Relaxed crystal structures

CsAg3F9 (P6/mmm), relaxed in r2SCAN:
{"group": "P6/mmm", "cell": {"a": 7.933, "c": 4.124}, "sites": [["Cs", "1a", 0, 0, 0], ["Ag", "3g", 0.5, 0, 0.5], ["F", "3f", 0.5, 0, 0], ["F", "6m", 0.2022, 0.4044, 0.5]]}

AgNOF4 (P4/ncc), relaxed in r2SCAN:
{"group": "P4/ncc", "origin": 2, "cell": {"a": 5.912, "c": 11.547}, "sites": [["Ag", "4a", 0.75, 0.25, 0.25], ["F", "16g", 0.9149, 0.4154, 0.3655], ["N", "4c", 0.25, 0.25, 0.4194], ["O", "4c", 0.25, 0.25, 0.513]]}

AgTeOF5 (P-1), relaxed in r2SCAN:
{"group": "P-1", "cell": {"a": 5.215, "b": 5.119, "c": 9.1, "alpha": 82.32, "beta": 83.77, "gamma": 85.61}, "sites": [["Ag", "2i", 0.2887, 0.8518, -0.0183], ["Te", "2i", 0.1849, 0.2939, 0.2685], ["O", "2i", 0.1251, 0.2139, 0.0863], ["F", "2i", 0.2657, 0.3877, 0.4448], ["F", "2i", 0.4897, 0.4627, 0.1806], ["F", "2i", 0.8933, 0.1496, 0.3706], ["F", "2i", 0.0092, 0.6255, 0.2393], ["F", "2i", 0.3929, 0.9867, 0.3103]]}

AgTeOF5 (C2/c), relaxed in r2SCAN:
{"group": "C2/c", "cell": {"a": 6.669, "b": 9.5, "c": 7.727, "beta": 88.08}, "sites": [["Ag", "4a", 0, 0, 0], ["O", "4e", 0, 0.1124, 0.25], ["Te", "4e", 0, 0.3049, 0.25], ["F", "4e", 0, 0.4991, 0.25], ["F", "8f", 0.2707, 0.3211, 0.3025], ["F", "8f", 0.932, 0.3176, 0.4844]]}

SrAg2F8 (P4/mcc), relaxed in r2SCAN:
{"group": "P4/mcc", "cell": {"a": 5.647, "c": 11.311}, "sites": [["Sr", "2a", 0, 0, 0.25], ["Ag", "4e", 0, 0.5, 0], ["F", "16n", 0.1608, 0.3148, 0.1178]]}

RaAg2F8 (I-4), relaxed in r2SCAN:
{"group": "I-4", "cell": {"a": 9.922, "c": 7.297}, "sites": [["Ra", "2a", 0, 0, 0], ["Ra", "2d", 0, 0.5, 0.75], ["Ag", "8g", 0.1629, 0.2876, 0.3655], ["F", "8g", 0.3445, 0.2578, 0.281], ["F", "8g", 0.2124, 0.4618, 0.4606], ["F", "8g", -0.0184, 0.3235, 0.444], ["F", "8g", 0.1179, 0.1103, 0.2886]]}

AgNOF4 (P21/c), relaxed in r2SCAN:
{"group": "P2_1/c", "cell": {"a": 5.919, "b": 5.811, "c": 11.612, "beta": 86.79}, "sites": [["Ag", "4e", 0.7528, 0.2468, 0.2499], ["F", "4e", 0.9609, 0.4234, 0.3362], ["F", "4e", 0.5446, 0.0699, 0.1636], ["F", "4e", 0.6266, 0.1057, 0.3886], ["F", "4e", 0.876, 0.3899, 0.1109], ["N", "4e", 0.27, 0.2377, 0.4178], ["O", "4e", 0.2482, 0.2694, 0.5095]]}

AgNOF4 (P21/c), relaxed in HSE06:
{"group": "P2_1/c", "cell": {"a": 6.057, "b": 6.047, "c": 11.628, "beta": 88.81}, "sites": [["Ag", "4e", 0.7516, 0.2481, 0.2499], ["F", "4e", 0.9267, 0.4112, 0.3546], ["F", "4e", 0.5798, 0.0815, 0.1452], ["F", "4e", 0.6042, 0.0984, 0.3733], ["F", "4e", 0.8941, 0.4025, 0.1266], ["N", "4e", 0.2564, 0.2442, 0.4221], ["O", "4e", 0.2494, 0.2542, 0.5134]]}

Ag3(PF6)Te (R-3), relaxed in r2SCAN:
{"group": "R-3", "cell": {"a": 7.939, "c": 9.631}, "sites": [["Te", "3a", 0, 0, 0], ["Ag", "9d", 0.5, 0, 0.5], ["P", "3b", 0, 0, 0.5], ["F", "18f", 0.1848, 0.1364, 0.5967]]}

AgWOF5 (C2/c), relaxed in r2SCAN:
{"group": "C2/c", "cell": {"a": 6.774, "b": 8.166, "c": 8.702, "beta": 89.85}, "sites": [["Ag", "4a", 0, 0, 0], ["O", "4e", 0, 0.1352, 0.25], ["W", "4e", 0, 0.3504, 0.25], ["F", "4e", 0, 0.5859, 0.25], ["F", "8f", 0.2145, 0.3645, 0.3858], ["F", "8f", 0.824, 0.3702, 0.4157]]}

AgNOF4 (P21/m), relaxed in r2SCAN:
{"group": "P2_1/m", "cell": {"a": 3.81, "b": 12.842, "c": 4.094, "beta": 102.17}, "sites": [["Ag", "2a", 0, 0, 0], ["F", "4f", 0.3072, 0.0392, 0.7055], ["F", "4f", -0.0637, 0.1481, 0.0766], ["N", "2e", 0.3612, 0.25, -0.0599], ["O", "2e", 0.3134, 0.25, -0.3296]]}

AgNOF4 (I4/m), relaxed in r2SCAN:
{"group": "I4/m", "cell": {"a": 5.937, "c": 11.457}, "sites": [["Ag", "4c", 0, 0.5, 0], ["F", "16i", 0.1625, 0.3335, 0.1164], ["N", "4e", 0, 0, 0.1711], ["O", "4e", 0, 0, 0.2654]]}
